Relaxed structures: I4/mcm Mo5Ge3(110) on R-3m Bi(01-12)

3 cells of Mo5Ge3(110) on 5 of Bi(01-12), with [1-1-3] along [4-3-11]; the film is strained by +4.5% and +0.4% in the plane and −1.6% along its normal. The learned potential PET-MAD placed the film on the substrate, for up to three pairs of terminations. DFT then relaxed up to 6 Å on each side of the interface, with the rest of the substrate held and the rest of the film rigid, and the same atoms of each slab alone.

The interface (40 Bi, 36 Ge and 60 Mo atoms), relaxed in r2SCAN+rVV10:
136
Lattice="-9.0474 4.7916 0 -4.5237 -9.5832 0 0 0 38.4" pbc="T T F"
Bi -9.057 -6.556 6.838
Bi -4.533 -6.556 6.838
Bi -9.057 -1.764 6.838
Bi -4.533 -1.764 6.838
Bi -9.057 3.027 6.838
Bi -11.318 -4.536 6.901
Bi -6.794 -4.536 6.901
Bi -2.271 -4.536 6.901
Bi -6.794 0.256 6.901
Bi -2.271 0.256 6.901
Bi -9.055 -6.973 9.915
Bi -4.531 -6.974 9.915
Bi -9.055 -2.182 9.915
Bi -4.531 -2.182 9.915
Bi -9.055 2.61 9.915
Bi -11.317 -4.241 9.952
Bi -6.793 -4.241 9.952
Bi -2.27 -4.241 9.952
Bi -6.793 0.551 9.952
Bi -2.27 0.551 9.952
Bi -4.444 -1.789 13.135
Bi -9.061 2.968 13.15
Bi -8.967 -6.675 13.245
Bi -4.483 -6.638 13.163
Bi -11.305 -4.636 13.241
Bi -2.254 -4.608 13.217
Bi -9.059 -1.889 13.212
Bi -6.856 0.159 13.215
Bi -6.725 -4.579 13.282
Bi -2.216 0.242 13.351
Bi -5.621 -3.006 15.905
Bi -10.191 -5.964 16.048
Bi -7.921 1.501 16.163
Bi -3.14 -4.636 16.527
Bi -11.989 -3.218 16.498
Bi -5.085 0.289 16.549
Bi -6.55 -8.017 17.588
Bi -1.194 -1.456 17.584
Bi -8.875 -1.266 17.673
Bi -7.887 -4.238 17.751
Ge -4.933 -1.362 18.949
Ge -3.534 -6.156 18.994
Mo -6.978 0.679 18.996
Ge -6.541 3.445 18.961
Mo -13.06 -4.164 19.067
Mo -5.28 -4.04 19.099
Mo -10.626 -3.356 19.099
Mo -2.874 -3.299 19.135
Mo -4.58 1.502 19.153
Mo -7.21 -2.167 20.04
Mo -5.781 -6.896 20.147
Mo -10.258 -0.511 20.082
Mo -2.675 -0.481 20.051
Mo -8.806 2.668 20.072
Mo -8.785 -5.389 20.187
Ge -6.526 -4.531 21.316
Ge -9.458 -2.919 21.333
Ge -8.041 0.269 21.311
Ge -5.022 -9.312 21.371
Ge -7.95 -7.729 21.392
Mo -11.416 -4.943 21.392
Mo -3.852 -4.931 21.393
Ge -1.899 -2.899 21.408
Mo -12.12 -2.537 21.384
Mo -4.555 -2.518 21.398
Mo -5.37 -0.138 21.356
Mo -6.127 2.262 21.395
Mo -5.792 -6.923 22.723
Mo -8.685 -5.323 22.72
Mo -7.32 -2.166 22.665
Mo -10.18 -0.494 22.701
Mo -2.644 -0.489 22.691
Mo -8.813 2.637 22.7
Ge -11.02 -6.123 23.685
Ge -3.46 -6.127 23.682
Mo -13.095 -4.189 23.748
Mo -5.553 -4.172 23.718
Mo -10.454 -3.265 23.723
Ge -4.989 -1.314 23.674
Mo -7.069 0.578 23.727
Mo -4.431 1.504 23.746
Mo -2.914 -3.277 23.751
Ge -6.495 -8.522 24.78
Ge -7.249 -6.126 24.792
Ge -8.002 -3.731 24.78
Ge -8.757 -1.335 24.792
Ge -1.217 -1.335 24.792
Ge -9.51 1.061 24.78
Mo -4.795 -6.585 25.833
Mo -9.7 -5.668 25.832
Mo -6.303 -1.794 25.833
Mo -11.208 -0.877 25.832
Mo -3.669 -0.877 25.832
Mo -7.81 2.998 25.833
Ge -11.768 -3.728 25.897
Ge -4.229 -3.728 25.897
Ge -5.737 1.064 25.897
Mo -7.934 -7.707 26.868
Mo -6.556 -4.544 26.865
Mo -9.442 -2.916 26.868
Mo -1.902 -2.916 26.868
Mo -8.064 0.248 26.865
Mo -0.525 0.248 26.865
Ge -5.795 -6.93 28.187
Ge -8.694 -5.32 28.188
Mo -11.394 -4.917 28.208
Mo -3.854 -4.917 28.208
Mo -12.147 -2.536 28.209
Mo -4.607 -2.536 28.209
Ge -7.303 -2.139 28.187
Ge -10.201 -0.528 28.188
Ge -2.662 -0.528 28.188
Mo -5.362 -0.126 28.208
Mo -6.115 2.256 28.209
Ge -8.811 2.653 28.187
Mo -4.964 -9.301 29.51
Mo -6.472 -4.509 29.51
Mo -9.521 -2.948 29.508
Mo -1.981 -2.948 29.508
Mo -7.98 0.282 29.51
Mo -3.489 1.843 29.508
Mo -4.805 -6.589 30.488
Mo -9.677 -5.666 30.49
Mo -6.312 -1.797 30.488
Mo -11.185 -0.875 30.49
Mo -3.646 -0.875 30.49
Mo -7.82 2.994 30.488
Ge -11.764 -3.731 30.649
Ge -4.224 -3.731 30.649
Ge -5.732 1.061 30.649
Ge -6.495 -8.525 31.488
Ge -7.237 -6.125 31.531
Ge -8.003 -3.734 31.488
Ge -8.745 -1.334 31.531
Ge -1.205 -1.334 31.531
Ge -9.511 1.058 31.488

The strained slab of I4/mcm Mo5Ge3(110) alone (36 Ge and 60 Mo atoms), relaxed in r2SCAN+rVV10:
96
Lattice="-9.0474 4.7916 0 -4.5237 -9.5832 0 0 0 25.92" pbc="T T F"
Ge -11.014 -6.119 6.492
Ge -3.474 -6.119 6.492
Ge -4.982 -1.327 6.492
Mo -12.89 -4.088 6.915
Mo -5.349 -4.087 6.915
Mo -10.648 -3.359 6.915
Mo -3.108 -3.358 6.915
Mo -6.859 0.704 6.915
Mo -4.617 1.433 6.915
Mo -5.696 -6.875 7.914
Mo -8.791 -5.362 7.914
Mo -7.204 -2.083 7.914
Mo -10.299 -0.57 7.914
Mo -2.76 -0.57 7.914
Mo -8.712 2.709 7.914
Ge -7.915 -7.713 9.059
Mo -11.404 -4.93 9.1
Mo -3.864 -4.93 9.1
Ge -6.573 -4.523 9.06
Ge -9.422 -2.921 9.059
Ge -1.883 -2.922 9.06
Mo -12.132 -2.515 9.1
Mo -4.592 -2.516 9.1
Mo -5.372 -0.138 9.1
Ge -8.081 0.268 9.061
Ge -0.541 0.268 9.061
Mo -6.1 2.276 9.1
Mo -5.8 -6.932 10.431
Mo -8.688 -5.305 10.43
Mo -7.308 -2.141 10.431
Mo -10.196 -0.513 10.43
Mo -2.657 -0.513 10.43
Mo -8.816 2.651 10.431
Ge -11.014 -6.118 11.413
Ge -3.475 -6.118 11.413
Mo -13.099 -4.179 11.444
Mo -5.56 -4.179 11.443
Mo -10.436 -3.266 11.441
Mo -2.897 -3.266 11.442
Ge -4.983 -1.327 11.413
Mo -7.068 0.612 11.444
Mo -4.405 1.526 11.441
Ge -6.491 -8.514 12.512
Ge -7.245 -6.119 12.524
Ge -7.999 -3.723 12.512
Ge -8.753 -1.327 12.524
Ge -1.214 -1.327 12.524
Ge -9.507 1.069 12.512
Mo -4.791 -6.577 13.565
Mo -9.697 -5.66 13.563
Ge -11.765 -3.72 13.628
Ge -4.226 -3.72 13.628
Mo -6.299 -1.786 13.565
Mo -11.205 -0.869 13.563
Mo -3.666 -0.869 13.563
Ge -5.734 1.072 13.628
Mo -7.807 3.006 13.565
Mo -7.931 -7.7 14.599
Mo -6.553 -4.536 14.596
Mo -9.439 -2.908 14.599
Mo -1.899 -2.908 14.599
Mo -8.061 0.256 14.596
Mo -0.522 0.256 14.596
Ge -5.792 -6.923 15.918
Ge -8.69 -5.312 15.92
Mo -11.391 -4.91 15.94
Mo -3.851 -4.91 15.94
Mo -12.144 -2.528 15.94
Mo -4.604 -2.528 15.94
Ge -7.3 -2.131 15.918
Ge -10.198 -0.521 15.92
Ge -2.659 -0.52 15.92
Mo -5.359 -0.118 15.94
Mo -6.112 2.263 15.94
Ge -8.808 2.661 15.918
Mo -4.961 -9.293 17.242
Mo -8.009 -7.732 17.239
Mo -6.469 -4.501 17.242
Mo -9.517 -2.94 17.239
Mo -1.978 -2.94 17.239
Mo -7.977 0.29 17.242
Mo -4.801 -6.581 18.22
Mo -9.674 -5.659 18.222
Mo -6.309 -1.789 18.22
Mo -11.182 -0.867 18.222
Mo -3.642 -0.867 18.222
Mo -7.817 3.002 18.22
Ge -11.761 -3.723 18.381
Ge -4.221 -3.723 18.381
Ge -5.729 1.069 18.381
Ge -6.492 -8.517 19.22
Ge -8 -3.726 19.22
Ge -9.508 1.066 19.22
Ge -7.234 -6.117 19.262
Ge -8.742 -1.326 19.262
Ge -1.202 -1.326 19.262

The interface (40 Bi, 36 Ge and 60 Mo atoms), relaxed in r2SCAN+rVV10:
136
Lattice="-9.0474 4.7916 0 -4.5237 -9.5832 0 0 0 38.4" pbc="T T F"
Bi -9.057 -6.556 6.787
Bi -4.533 -6.556 6.787
Bi -11.318 -4.536 6.849
Bi -6.794 -4.536 6.849
Bi -2.271 -4.536 6.849
Bi -9.057 -1.764 6.787
Bi -4.533 -1.764 6.787
Bi -6.794 0.256 6.849
Bi -2.271 0.256 6.849
Bi -9.057 3.027 6.787
Bi -9.055 -6.973 9.863
Bi -4.531 -6.974 9.863
Bi -11.317 -4.241 9.9
Bi -6.793 -4.241 9.9
Bi -2.27 -4.241 9.9
Bi -9.055 -2.182 9.863
Bi -4.531 -2.182 9.863
Bi -6.793 0.551 9.9
Bi -2.27 0.551 9.9
Bi -9.055 2.61 9.863
Bi -9.01 -1.725 13.049
Bi -8.992 -6.477 13.085
Bi -9.004 3.081 13.142
Bi -4.439 -6.567 13.164
Bi -11.306 -4.457 13.196
Bi -2.257 -4.506 13.177
Bi -4.42 -1.776 13.152
Bi -2.263 0.301 13.197
Bi -6.684 -4.497 13.266
Bi -6.721 0.271 13.269
Bi -4.591 1.792 15.92
Bi -9.249 -2.9 16.023
Bi -7.036 -0.417 16.347
Bi -6.738 -4.766 16.384
Bi -9.069 2.063 16.397
Bi -4.656 -2.553 16.674
Bi -4.183 -7.509 16.798
Bi -11.178 -5.678 16.901
Bi -11.414 -0.276 17.006
Bi -2.468 0.243 17.924
Ge -7.969 -6.633 18.431
Ge -9.372 -2.021 18.65
Ge -1.615 -2.337 18.693
Ge -6.251 0.37 19.292
Ge -4.838 -4.475 19.389
Ge -12.324 -4.406 19.396
Mo -5.421 -7.265 19.454
Mo -6.707 -2.373 19.489
Mo -11.936 -1.671 19.472
Mo -4.222 -1.697 19.482
Mo -8.172 2.366 19.494
Mo -10.297 -6.434 19.584
Mo -3.975 1.127 20.437
Mo -7.114 -5.301 20.494
Mo -10.025 -3.702 20.512
Mo -8.495 -0.416 20.513
Mo -1.012 -0.423 20.495
Mo -2.513 -3.776 20.561
Ge -7.804 -2.903 21.743
Ge -10.766 -1.3 21.749
Ge -6.342 -7.655 21.8
Ge -9.238 -6.064 21.831
Mo -11.925 -5.655 21.801
Mo -4.408 -5.656 21.793
Mo -12.722 -3.285 21.793
Mo -5.152 -3.275 21.785
Ge -3.228 -1.245 21.788
Mo -5.885 -0.85 21.752
Mo -6.64 1.516 21.784
Ge -9.313 1.913 21.764
Mo -7.106 -5.278 23.113
Mo -2.423 -3.667 23.1
Mo -9.974 -3.64 23.104
Mo -8.609 -0.502 23.096
Mo -1.092 -0.517 23.108
Mo -3.939 1.153 23.124
Ge -12.315 -4.467 24.091
Ge -4.775 -4.467 24.091
Ge -6.283 0.324 24.091
Mo -5.334 -7.323 24.154
Mo -10.244 -6.406 24.154
Mo -6.842 -2.531 24.154
Mo -11.752 -1.614 24.154
Mo -4.212 -1.614 24.154
Mo -8.35 2.261 24.154
Ge -7.793 -6.864 25.194
Ge -8.547 -4.468 25.206
Ge -9.3 -2.073 25.194
Ge -1.761 -2.073 25.194
Ge -10.055 0.323 25.206
Ge -2.515 0.323 25.206
Mo -6.093 -4.927 26.247
Mo -10.999 -4.01 26.245
Mo -3.459 -4.01 26.245
Mo -7.601 -0.136 26.247
Mo -4.967 0.781 26.245
Mo -9.108 4.656 26.247
Ge -4.019 -6.861 26.311
Ge -5.527 -2.07 26.311
Ge -7.035 2.722 26.311
Mo -6.35 -7.652 27.29
Mo -9.229 -6.074 27.297
Mo -7.858 -2.861 27.29
Mo -10.736 -1.282 27.297
Mo -3.197 -1.282 27.297
Mo -9.366 1.931 27.29
Mo -11.912 -5.665 28.63
Mo -4.372 -5.665 28.63
Ge -7.116 -5.213 28.586
Ge -9.968 -3.718 28.584
Ge -2.429 -3.718 28.584
Mo -12.718 -3.266 28.627
Mo -5.179 -3.266 28.627
Mo -5.88 -0.873 28.63
Ge -8.623 -0.421 28.586
Ge -1.084 -0.421 28.586
Ge -3.937 1.073 28.584
Mo -6.687 1.526 28.627
Mo -6.339 -7.488 29.935
Mo -9.235 -6.239 29.931
Mo -7.847 -2.696 29.935
Mo -10.743 -1.447 29.931
Mo -3.203 -1.447 29.931
Mo -9.355 2.095 29.935
Mo -6.069 -4.902 30.834
Mo -11.006 -4.042 30.834
Mo -3.466 -4.042 30.834
Mo -7.576 -0.11 30.834
Mo -4.974 0.75 30.834
Mo -9.084 4.682 30.834
Ge -4.014 -6.87 31.093
Ge -5.522 -2.078 31.093
Ge -7.03 2.714 31.093
Ge -8.537 -4.466 31.69
Ge -10.045 0.326 31.69
Ge -2.506 0.326 31.69

The strained slab of I4/mcm Mo5Ge3(110) alone (36 Ge and 60 Mo atoms), relaxed in r2SCAN+rVV10:
96
Lattice="-9.0474 4.7916 0 -4.5237 -9.5832 0 0 0 26.88" pbc="T T F"
Ge -7.724 -6.787 6.928
Ge -9.232 -1.996 6.932
Ge -1.692 -1.997 6.93
Ge -12.249 -4.392 7.516
Ge -4.709 -4.392 7.516
Ge -6.215 0.399 7.516
Mo -5.258 -7.197 7.821
Mo -10.19 -6.38 7.821
Mo -6.764 -2.406 7.822
Mo -11.7 -1.588 7.821
Mo -4.159 -1.589 7.821
Mo -8.273 2.386 7.821
Mo -7.053 -5.037 8.731
Mo -9.905 -3.75 8.73
Mo -2.366 -3.748 8.731
Mo -8.559 -0.242 8.73
Mo -1.022 -0.244 8.73
Mo -3.872 1.045 8.731
Mo -11.906 -5.583 10.002
Mo -4.366 -5.583 10.002
Mo -12.592 -3.2 10.002
Mo -5.053 -3.2 10.002
Mo -5.874 -0.791 10.002
Mo -6.561 1.592 10.002
Ge -6.268 -7.554 10.062
Ge -9.181 -6.021 10.06
Ge -7.777 -2.763 10.061
Ge -10.688 -1.23 10.06
Ge -3.15 -1.229 10.06
Ge -9.285 2.03 10.061
Mo -7.046 -5.179 11.341
Mo -9.912 -3.605 11.338
Mo -2.373 -3.605 11.339
Mo -8.554 -0.387 11.34
Mo -1.015 -0.387 11.34
Mo -3.881 1.187 11.339
Ge -12.25 -4.39 12.331
Ge -4.71 -4.39 12.331
Ge -6.218 0.401 12.331
Mo -5.269 -7.246 12.394
Mo -10.179 -6.329 12.393
Mo -6.777 -2.454 12.394
Mo -11.687 -1.538 12.393
Mo -4.147 -1.538 12.393
Mo -8.285 2.337 12.394
Ge -7.728 -6.787 13.434
Ge -8.482 -4.392 13.446
Ge -9.236 -1.996 13.434
Ge -1.696 -1.996 13.434
Ge -9.99 0.4 13.446
Ge -2.45 0.4 13.446
Mo -6.028 -4.85 14.487
Mo -10.934 -3.933 14.485
Mo -3.394 -3.933 14.485
Mo -7.536 -0.059 14.487
Mo -4.902 0.858 14.485
Mo -9.044 4.733 14.487
Ge -3.954 -6.784 14.551
Ge -5.462 -1.993 14.551
Ge -6.97 2.799 14.551
Mo -6.285 -7.575 15.53
Mo -9.164 -5.997 15.537
Mo -7.793 -2.784 15.53
Mo -10.672 -1.205 15.537
Mo -3.132 -1.205 15.537
Mo -9.301 2.008 15.53
Ge -7.051 -5.136 16.826
Ge -9.903 -3.641 16.824
Ge -2.364 -3.641 16.824
Ge -8.559 -0.345 16.826
Ge -1.019 -0.345 16.826
Ge -3.872 1.15 16.824
Mo -11.847 -5.588 16.87
Mo -4.307 -5.588 16.87
Mo -12.653 -3.189 16.867
Mo -5.114 -3.189 16.867
Mo -5.815 -0.797 16.87
Mo -6.622 1.603 16.867
Mo -6.274 -7.411 18.174
Mo -9.17 -6.162 18.171
Mo -7.782 -2.619 18.174
Mo -10.678 -1.37 18.171
Mo -3.138 -1.37 18.171
Mo -9.29 2.172 18.174
Mo -6.004 -4.825 19.074
Mo -10.941 -3.965 19.073
Mo -3.401 -3.965 19.073
Mo -7.511 -0.033 19.074
Mo -4.909 0.827 19.073
Mo -9.019 4.758 19.074
Ge -3.949 -6.793 19.333
Ge -5.457 -2.001 19.333
Ge -6.965 2.791 19.333
Ge -8.473 -4.389 19.93
Ge -9.98 0.403 19.93
Ge -2.441 0.403 19.93

The interface (40 Bi, 36 Ge and 60 Mo atoms), relaxed in r2SCAN+rVV10:
136
Lattice="-9.0474 4.7916 0 -4.5237 -9.5832 0 0 0 38.4" pbc="T T F"
Bi -9.057 -6.556 6.819
Bi -4.533 -6.556 6.819
Bi -9.057 -1.764 6.819
Bi -4.533 -1.764 6.819
Bi -9.057 3.027 6.819
Bi -11.318 -4.536 6.882
Bi -6.794 -4.536 6.882
Bi -2.271 -4.536 6.882
Bi -6.794 0.256 6.882
Bi -2.271 0.256 6.882
Bi -9.055 -6.973 9.895
Bi -4.531 -6.974 9.895
Bi -11.317 -4.241 9.932
Bi -6.793 -4.241 9.932
Bi -2.27 -4.241 9.932
Bi -9.055 -2.182 9.895
Bi -4.531 -2.182 9.895
Bi -6.793 0.551 9.932
Bi -2.27 0.551 9.932
Bi -9.055 2.61 9.895
Bi -8.972 -6.578 13.142
Bi -11.35 -4.597 13.138
Bi -6.799 -4.485 13.231
Bi -9.03 -1.804 13.228
Bi -4.484 -1.818 13.191
Bi -6.794 0.272 13.239
Bi -9.044 2.943 13.201
Bi -4.51 -6.56 13.297
Bi -2.277 -4.497 13.274
Bi -2.265 0.211 13.288
Bi -8.84 -7.118 16.337
Bi -11.388 -4.078 16.317
Bi -9.074 -2.107 16.263
Bi -6.546 0.379 16.275
Bi -4.526 -6.695 16.448
Bi -4.704 -2.207 16.551
Bi -10.984 0.536 16.743
Bi -1.898 0.578 16.955
Bi -7.039 -4.21 17.34
Bi -8.611 2.449 17.396
Ge -10.099 -5.834 19.03
Ge -11.692 -1.094 19.042
Ge -4.108 -1.033 19.035
Ge -10.889 -3.464 19.068
Ge -4.873 1.373 19.063
Ge -3.361 -3.451 19.189
Ge -7.876 -1.032 19.841
Ge -6.372 -5.908 19.885
Ge -9.401 3.816 19.895
Mo -4.409 -7.826 20.008
Mo -8.367 -3.897 19.976
Mo -5.928 -3.016 19.995
Mo -2.366 0.9 19.965
Mo -9.794 0.957 20.001
Mo -7.351 1.828 19.993
Mo -10.132 -1.81 21.032
Mo -5.614 -0.263 21.041
Mo -8.643 -6.635 21.08
Mo -4.11 -5.084 21.059
Mo -11.637 -5.028 21.075
Mo -2.595 -1.809 21.056
Mo -5.987 -7.02 22.314
Mo -6.747 -4.653 22.292
Ge -9.404 -4.217 22.33
Ge -12.373 -2.644 22.321
Ge -4.835 -2.643 22.319
Mo -7.491 -2.221 22.295
Mo -8.256 0.136 22.297
Mo -0.724 0.141 22.32
Ge -10.913 0.557 22.314
Ge -3.376 0.561 22.332
Ge -6.34 2.137 22.342
Mo -8.996 2.569 22.295
Mo -10.227 -1.868 23.65
Mo -8.721 -6.663 23.667
Mo -11.557 -5 23.655
Mo -4.01 -5.014 23.656
Mo -2.692 -1.873 23.658
Mo -5.519 -0.219 23.654
Ge -6.369 -5.834 24.63
Ge -7.877 -1.043 24.63
Ge -9.385 3.749 24.63
Mo -4.298 -7.773 24.692
Mo -8.436 -3.898 24.693
Mo -5.806 -2.981 24.692
Mo -9.944 0.893 24.693
Mo -2.404 0.893 24.693
Mo -7.314 1.81 24.692
Ge -10.14 -5.835 25.745
Ge -10.894 -3.44 25.733
Ge -3.355 -3.44 25.733
Ge -11.648 -1.044 25.745
Ge -4.109 -1.044 25.745
Ge -4.863 1.352 25.733
Ge -5.614 -8.225 26.821
Mo -7.681 -6.286 26.804
Mo -5.058 -5.383 26.802
Ge -7.122 -3.433 26.821
Mo -9.189 -1.494 26.804
Mo -1.649 -1.494 26.804
Mo -6.566 -0.591 26.802
Ge -8.63 1.358 26.821
Mo -8.074 4.2 26.802
Mo -9.42 -4.226 27.828
Mo -12.361 -2.652 27.83
Mo -4.821 -2.652 27.83
Mo -10.928 0.565 27.828
Mo -3.389 0.565 27.828
Mo -6.329 2.14 27.83
Mo -6 -7.034 29.144
Mo -6.74 -4.626 29.143
Mo -7.508 -2.242 29.144
Mo -8.248 0.166 29.143
Mo -0.708 0.166 29.143
Mo -9.016 2.55 29.144
Ge -8.74 -6.619 29.171
Ge -11.535 -5.047 29.167
Ge -3.996 -5.047 29.167
Ge -10.248 -1.827 29.171
Ge -2.708 -1.827 29.171
Ge -5.504 -0.255 29.167
Mo -9.32 -4.159 30.381
Mo -12.457 -2.719 30.381
Mo -4.917 -2.719 30.381
Mo -10.828 0.633 30.381
Mo -3.288 0.632 30.381
Mo -6.425 2.073 30.381
Mo -7.484 -6.197 31.307
Mo -5.242 -5.477 31.304
Mo -8.992 -1.405 31.307
Mo -1.452 -1.405 31.307
Mo -6.75 -0.686 31.304
Mo -8.258 4.106 31.304
Ge -5.608 -8.234 31.596
Ge -7.116 -3.442 31.596
Ge -8.624 1.349 31.596

The strained slab of I4/mcm Mo5Ge3(110) alone (36 Ge and 60 Mo atoms), relaxed in r2SCAN+rVV10:
96
Lattice="-9.0474 4.7916 0 -4.5237 -9.5832 0 0 0 25.92" pbc="T T F"
Ge -10.127 -5.818 6.726
Ge -10.881 -3.421 6.714
Ge -3.341 -3.421 6.712
Ge -11.636 -1.027 6.726
Ge -4.095 -1.026 6.726
Ge -4.85 1.371 6.714
Ge -6.357 -5.817 7.472
Ge -7.865 -1.026 7.472
Ge -9.373 3.766 7.472
Mo -4.366 -7.783 7.711
Mo -8.347 -3.849 7.712
Mo -5.872 -2.991 7.71
Mo -9.857 0.942 7.712
Mo -2.317 0.942 7.712
Mo -7.383 1.8 7.711
Mo -8.607 -6.611 8.725
Mo -11.647 -5.022 8.725
Mo -4.107 -5.022 8.725
Mo -10.115 -1.82 8.725
Mo -2.576 -1.82 8.726
Mo -5.615 -0.23 8.725
Mo -5.97 -6.988 9.971
Mo -6.745 -4.644 9.971
Ge -9.402 -4.221 10
Ge -12.36 -2.621 9.999
Ge -4.821 -2.621 9.999
Mo -7.478 -2.196 9.971
Mo -8.253 0.147 9.971
Mo -0.714 0.147 9.971
Ge -10.91 0.571 10
Ge -3.371 0.571 10
Ge -6.329 2.171 9.999
Mo -8.986 2.595 9.971
Mo -8.704 -6.645 11.325
Mo -11.551 -4.988 11.323
Mo -4.012 -4.988 11.323
Mo -10.212 -1.854 11.324
Mo -2.672 -1.854 11.325
Mo -5.52 -0.196 11.323
Ge -6.359 -5.816 12.298
Ge -7.867 -1.024 12.298
Ge -9.375 3.768 12.298
Mo -4.288 -7.754 12.361
Mo -8.425 -3.879 12.362
Mo -5.796 -2.963 12.361
Mo -9.933 0.912 12.362
Mo -2.394 0.912 12.362
Mo -7.304 1.829 12.361
Ge -10.13 -5.817 13.414
Ge -10.884 -3.421 13.401
Ge -3.345 -3.421 13.401
Ge -11.638 -1.025 13.414
Ge -4.099 -1.025 13.414
Ge -4.853 1.371 13.401
Ge -5.604 -8.206 14.489
Mo -7.671 -6.267 14.473
Mo -5.048 -5.364 14.471
Ge -7.112 -3.415 14.489
Mo -9.179 -1.476 14.473
Mo -1.639 -1.476 14.473
Mo -6.556 -0.572 14.471
Ge -8.62 1.377 14.489
Mo -8.064 4.219 14.471
Mo -9.41 -4.207 15.496
Mo -12.35 -2.633 15.499
Mo -4.811 -2.633 15.499
Mo -10.918 0.584 15.496
Mo -3.379 0.584 15.496
Mo -6.319 2.158 15.499
Mo -5.99 -7.015 16.813
Ge -8.729 -6.6 16.84
Ge -11.525 -5.028 16.836
Ge -3.986 -5.028 16.836
Mo -6.73 -4.607 16.811
Mo -7.498 -2.223 16.813
Ge -10.237 -1.808 16.84
Ge -2.698 -1.809 16.84
Ge -5.493 -0.237 16.836
Mo -8.237 0.184 16.811
Mo -0.698 0.184 16.811
Mo -9.005 2.568 16.813
Mo -9.31 -4.14 18.049
Mo -12.446 -2.7 18.049
Mo -4.907 -2.7 18.049
Mo -10.818 0.651 18.049
Mo -3.278 0.651 18.049
Mo -6.415 2.092 18.049
Mo -7.473 -6.178 18.976
Mo -5.232 -5.459 18.973
Mo -8.981 -1.386 18.976
Mo -1.442 -1.386 18.976
Mo -6.74 -0.667 18.973
Mo -8.248 4.125 18.973
Ge -5.598 -8.215 19.265
Ge -7.106 -3.423 19.265
Ge -8.614 1.368 19.265
